Relaxed crystal structures

Ca3In (Fm-3m), relaxed in r2SCAN:
{"group": "Fm-3m", "cell": {"a": 8.039}, "sites": [["In", "4a", 0, 0, 0], ["Ca", "4b", 0.5, 0.5, 0.5], ["Ca", "8c", 0.25, 0.25, 0.25]]}

Ca3In (Pm-3m), relaxed in PBEsol:
{"group": "Pm-3m", "cell": {"a": 5.028}, "sites": [["In", "1a", 0, 0, 0], ["Ca", "3c", 0, 0.5, 0.5]]}

Ac3In (Pm-3m), relaxed in PBEsol:
{"group": "Pm-3m", "cell": {"a": 5.242}, "sites": [["In", "1a", 0, 0, 0], ["Ac", "3c", 0, 0.5, 0.5]]}
